Relaxed structures: Fd-3m Si(111) on P-3m1 Ba5Ta4O15(0001)

7 cells of Si(111) on 3 of Ba5Ta4O15(0001), with [2-31] along [1-100]; the film is strained by −1.5% and −1.5% in the plane and +0.8% along its normal. The learned potential PET-MAD placed the film on the substrate, for up to three pairs of terminations. DFT then relaxed up to 6 Å on each side of the interface, with the rest of the substrate held and the rest of the film rigid, and the same atoms of each slab alone.

The interface (Ba30H7O90Si112Ta24), relaxed in r2SCAN+rVV10:
263
Lattice="0 10.0095 0 -8.6685 -5.0047 0 0 0 64" pbc="T T F"
Ba -8.667 -1.664 7.37
Ba -2.888 -1.664 7.37
Ba -5.778 3.341 7.37
O -7.263 -4.183 7.682
O -5.778 -1.631 7.688
O -7.197 0.809 7.686
O -4.373 0.821 7.682
O -1.418 0.809 7.686
O -8.667 3.374 7.688
O -2.888 3.374 7.688
O -4.308 5.813 7.686
O -1.484 5.826 7.682
Ta -5.781 0.002 8.531
Ta -0.002 0.002 8.531
Ta -2.891 5.006 8.531
Ba -5.78 -3.336 9.699
Ba -2.891 1.669 9.699
Ba -0.002 6.674 9.699
O -7.253 -0.853 10.002
O -4.303 -0.851 9.999
O -5.78 1.703 10.002
O -0.001 1.703 10.002
O -7.193 4.154 9.999
O -4.363 4.152 10.002
O -1.414 4.154 9.999
O -2.891 6.708 10.002
O -1.474 9.156 10.002
Ta -2.889 -1.667 11.046
Ta -5.779 3.337 11.046
Ta 0 3.337 11.046
O -7.224 -2.502 12.27
O -4.334 -2.502 12.27
Ba -5.779 0 12.27
O -2.889 0 12.27
Ba 0 0 12.27
O -7.224 2.502 12.27
O -4.334 2.502 12.27
O -1.445 2.502 12.27
O -5.779 5.005 12.27
Ba -2.889 5.005 12.27
O 0 5.005 12.27
O -1.445 7.507 12.27
Ta -5.779 -3.337 13.493
Ta -2.889 1.668 13.493
Ta 0 6.673 13.493
O -7.21 -4.162 14.522
O -5.779 -1.685 14.522
O -7.238 0.842 14.522
O -4.32 0.842 14.522
O -1.459 0.842 14.522
O -2.889 3.32 14.522
O -4.348 5.847 14.522
O -1.431 5.847 14.522
O 0 8.325 14.522
Ba -2.889 -1.668 14.767
Ba -5.779 3.337 14.767
Ba 0 3.337 14.767
Ta -5.779 0 15.971
Ta 0 0 15.971
Ta -2.889 5.005 15.971
O -7.203 -0.822 16.827
O -4.355 -0.822 16.827
O -1.424 -0.822 16.827
O -5.779 1.644 16.827
O 0 1.644 16.827
O -7.245 4.183 16.827
O -4.313 4.183 16.827
O -1.466 4.183 16.827
O -2.889 6.649 16.827
Ba -5.779 -3.337 17.356
Ba -2.889 1.668 17.356
Ba 0 6.673 17.356
Ba -2.889 -1.668 18.966
Ba -5.779 3.337 18.966
Ba 0 3.337 18.966
O -7.245 -4.183 19.495
O -5.779 -1.644 19.495
O -7.203 0.822 19.495
O -4.355 0.822 19.495
O -1.424 0.822 19.495
O -2.889 3.361 19.495
O -4.313 5.827 19.495
O -1.466 5.827 19.495
O 0 8.365 19.495
Ta -5.779 0 20.351
Ta 0 0 20.351
Ta -2.889 5.005 20.351
Ba -5.779 -3.337 21.555
Ba -2.889 1.668 21.555
Ba 0 6.673 21.555
O -7.238 -0.842 21.8
O -4.32 -0.842 21.8
O -1.459 -0.842 21.8
O -5.779 1.684 21.8
O 0 1.685 21.8
O -7.21 4.162 21.8
O -4.348 4.163 21.8
O -1.431 4.162 21.8
O -2.889 6.689 21.8
Ta -2.889 -1.668 22.828
Ta -5.779 3.337 22.828
Ta 0 3.337 22.828
O -7.224 -2.502 24.052
O -4.334 -2.502 24.052
Ba -5.779 0 24.052
O -2.889 0 24.052
Ba 0 0 24.052
O -7.224 2.502 24.052
O -4.334 2.502 24.052
O -1.445 2.502 24.052
O -5.779 5.005 24.052
Ba -2.889 5.005 24.052
O 0 5.005 24.052
O -1.445 7.507 24.052
Ta -5.778 -3.335 25.265
Ta -2.889 1.666 25.264
Ta -0.002 6.673 25.264
O -5.812 -1.699 26.319
O -4.285 0.814 26.311
O -7.238 0.879 26.319
O -1.455 0.877 26.319
O -2.922 3.302 26.32
O -7.178 5.829 26.32
O -1.402 5.826 26.319
O -4.342 5.891 26.312
O -0.042 8.309 26.312
Ba -2.89 -1.668 26.621
Ba -5.779 3.336 26.611
Ba -0.001 3.337 26.625
Ta -5.784 0.007 27.788
Ta -8.66 5.005 27.788
Ta -2.895 4.997 27.788
O -8.53 -3.384 28.649
O -7.252 -0.69 28.649
O -5.628 1.634 28.615
O -7.329 4.058 28.617
O -1.556 4.074 28.649
O -4.38 4.319 28.618
O -4.437 -0.914 28.651
O -1.463 -0.707 28.651
O -2.771 6.625 28.651
Ba -5.762 -3.313 28.881
Ba -2.878 1.64 28.88
Ba -0.033 6.676 28.877
Si -7.326 1.97 31.878
Si -3.796 2.651 31.903
Si -6.159 5.372 31.904
Si -8.652 -1.674 32.481
Si -4.927 -0.972 32.592
Si -1.234 -0.249 32.592
Si -2.45 6.203 32.593
Si -8.104 -3.864 32.88
Si -7.027 -0.103 32.859
Si -3.324 0.626 32.938
Si -5.763 3.327 32.926
Si -2.153 3.95 32.886
Si -4.637 6.788 32.945
Si -0.642 7.573 32.931
Si -8.261 -3.846 35.28
Si -6.994 -0.275 35.263
Si -3.295 0.45 35.319
Si -5.768 3.313 35.255
Si -2.052 4.044 35.282
Si -4.525 6.884 35.326
Si -0.814 7.603 35.313
Si -6.604 -2.413 36.091
Si -5.367 1.178 36.096
Si -1.64 1.893 36.094
Si -7.816 4.026 36.099
Si -4.122 4.726 36.102
Si -0.389 5.45 36.092
Si -2.875 8.316 36.106
Si -6.595 -2.409 38.452
Si -5.356 1.165 38.452
Si -1.641 1.88 38.452
Si -7.833 4.025 38.452
Si -4.118 4.74 38.452
Si -0.403 5.455 38.452
Si -2.88 8.315 38.452
Si -8.659 -1.694 39.261
Si -4.943 -0.979 39.261
Si -1.228 -0.264 39.261
Si -7.42 1.88 39.261
Si -3.705 2.595 39.261
Si -6.182 5.455 39.261
Si -2.467 6.17 39.261
Si -8.659 -1.694 41.613
Si -4.944 -0.98 41.613
Si -1.228 -0.265 41.613
Si -7.42 1.88 41.613
Si -3.705 2.595 41.613
Si -6.182 5.455 41.613
Si -2.467 6.17 41.613
Si -8.246 -3.839 42.423
Si -7.007 -0.264 42.423
Si -3.292 0.451 42.423
Si -5.769 3.311 42.423
Si -2.054 4.025 42.423
Si -4.531 6.885 42.423
Si -0.816 7.6 42.423
Si -8.246 -3.839 44.775
Si -7.007 -0.264 44.775
Si -3.292 0.451 44.775
Si -5.769 3.31 44.775
Si -2.054 4.025 44.775
Si -4.531 6.885 44.775
Si -0.816 7.6 44.775
Si -6.595 -2.409 45.584
Si -5.356 1.166 45.584
Si -1.641 1.88 45.584
Si -7.833 4.025 45.584
Si -4.118 4.74 45.584
Si -0.403 5.455 45.584
Si -2.879 8.315 45.584
Si -6.595 -2.409 47.936
Si -5.356 1.165 47.936
Si -1.641 1.88 47.936
Si -7.833 4.025 47.936
Si -4.118 4.74 47.936
Si -0.403 5.455 47.936
Si -2.88 8.315 47.936
Si -8.659 -1.694 48.746
Si -4.943 -0.979 48.746
Si -1.228 -0.264 48.746
Si -7.42 1.88 48.746
Si -3.705 2.595 48.746
Si -6.182 5.455 48.746
Si -2.467 6.17 48.746
Si -8.661 -1.7 51.091
Si -4.945 -0.985 51.091
Si -1.23 -0.27 51.091
Si -7.422 1.875 51.091
Si -3.707 2.59 51.091
Si -6.184 5.45 51.091
Si -2.469 6.165 51.091
Si -8.249 -3.844 51.894
Si -7.01 -0.269 51.894
Si -3.295 0.446 51.894
Si -5.772 3.306 51.894
Si -2.057 4.021 51.894
Si -4.534 6.88 51.894
Si -0.819 7.595 51.894
Si -8.246 -3.843 54.24
Si -7.008 -0.268 54.24
Si -3.293 0.447 54.24
Si -5.77 3.307 54.24
Si -2.055 4.022 54.24
Si -4.531 6.882 54.24
Si -0.816 7.596 54.24
Si -6.596 -2.413 55.023
Si -5.358 1.162 55.023
Si -1.643 1.877 55.023
Si -7.835 4.021 55.023
Si -4.12 4.736 55.023
Si -0.404 5.451 55.023
Si -2.881 8.311 55.023
H -6.599 -2.414 56.517
H -5.361 1.161 56.517
H -1.646 1.876 56.517
H -7.838 4.021 56.517
H -4.123 4.736 56.517
H -0.407 5.45 56.517
H -2.884 8.31 56.517

The strained slab of Fd-3m Si(111) alone (H7Si112), relaxed in r2SCAN+rVV10:
119
Lattice="0 10.0095 0 -8.6685 -5.0047 0 0 0 38.4" pbc="T T F"
Si -8.655 -1.669 7.11
Si -4.941 -0.952 7.105
Si -1.226 -0.239 7.11
Si -7.418 1.907 7.105
Si -3.703 2.623 7.109
Si -6.178 5.481 7.105
Si -2.466 6.196 7.105
Si -8.242 -3.815 7.749
Si -7.004 -0.238 7.749
Si -3.29 0.476 7.749
Si -5.767 3.336 7.748
Si -2.05 4.051 7.749
Si -4.529 6.912 7.748
Si -0.813 7.624 7.749
Si -8.25 -3.835 10.121
Si -7.013 -0.259 10.12
Si -3.296 0.455 10.121
Si -5.774 3.314 10.12
Si -2.06 4.029 10.121
Si -4.537 6.889 10.12
Si -0.821 7.605 10.121
Si -6.599 -2.404 10.915
Si -5.36 1.17 10.915
Si -1.644 1.885 10.916
Si -7.837 4.03 10.915
Si -4.122 4.745 10.915
Si -0.408 5.46 10.915
Si -2.885 8.32 10.915
Si -6.602 -2.405 13.275
Si -5.364 1.17 13.275
Si -1.649 1.885 13.275
Si -7.84 4.03 13.275
Si -4.125 4.745 13.275
Si -0.41 5.46 13.275
Si -2.887 8.319 13.275
Si -8.666 -1.69 14.085
Si -4.951 -0.975 14.085
Si -1.236 -0.26 14.085
Si -7.427 1.885 14.085
Si -3.712 2.6 14.085
Si -6.189 5.46 14.085
Si -2.474 6.175 14.085
Si -8.666 -1.69 16.436
Si -4.951 -0.975 16.436
Si -1.236 -0.26 16.436
Si -7.428 1.885 16.436
Si -3.713 2.6 16.436
Si -6.189 5.46 16.436
Si -2.474 6.175 16.436
Si -8.253 -3.835 17.246
Si -7.015 -0.26 17.246
Si -3.3 0.455 17.246
Si -5.776 3.315 17.246
Si -2.061 4.03 17.246
Si -4.538 6.89 17.246
Si -0.823 7.605 17.246
Si -8.253 -3.835 19.598
Si -7.015 -0.26 19.598
Si -3.3 0.455 19.598
Si -5.776 3.315 19.598
Si -2.061 4.03 19.598
Si -4.538 6.889 19.598
Si -0.823 7.604 19.598
Si -6.602 -2.405 20.408
Si -5.364 1.17 20.408
Si -1.649 1.885 20.408
Si -7.84 4.03 20.408
Si -4.125 4.745 20.408
Si -0.41 5.46 20.408
Si -2.887 8.319 20.408
Si -6.602 -2.405 22.759
Si -5.364 1.17 22.759
Si -1.649 1.885 22.759
Si -7.84 4.03 22.759
Si -4.125 4.745 22.759
Si -0.41 5.46 22.759
Si -2.887 8.319 22.759
Si -8.666 -1.69 23.569
Si -4.951 -0.975 23.569
Si -1.236 -0.26 23.569
Si -7.427 1.885 23.569
Si -3.712 2.6 23.569
Si -6.189 5.46 23.569
Si -2.474 6.175 23.569
Si -4.953 -0.981 25.914
Si -1.238 -0.266 25.914
Si -7.43 1.879 25.914
Si -3.715 2.594 25.914
Si 0 3.309 25.914
Si -6.191 5.454 25.914
Si -2.476 6.169 25.914
Si -8.256 -3.84 26.718
Si -7.018 -0.265 26.718
Si -3.303 0.45 26.718
Si -5.779 3.31 26.718
Si -2.064 4.025 26.718
Si -4.541 6.885 26.718
Si -0.826 7.6 26.718
Si -8.254 -3.839 29.063
Si -7.015 -0.264 29.063
Si -3.3 0.451 29.063
Si -5.777 3.311 29.063
Si -2.062 4.026 29.063
Si -4.539 6.886 29.063
Si -0.824 7.601 29.063
Si -6.604 -2.409 29.846
Si -5.365 1.166 29.846
Si -1.65 1.881 29.846
Si -7.842 4.026 29.846
Si -4.127 4.741 29.846
Si -0.412 5.456 29.846
Si -2.889 8.316 29.846
H -6.607 -2.41 31.34
H -5.368 1.165 31.34
H -1.653 1.88 31.34
H -7.845 4.025 31.34
H -4.13 4.74 31.34
H -0.415 5.455 31.34
H -2.892 8.315 31.34
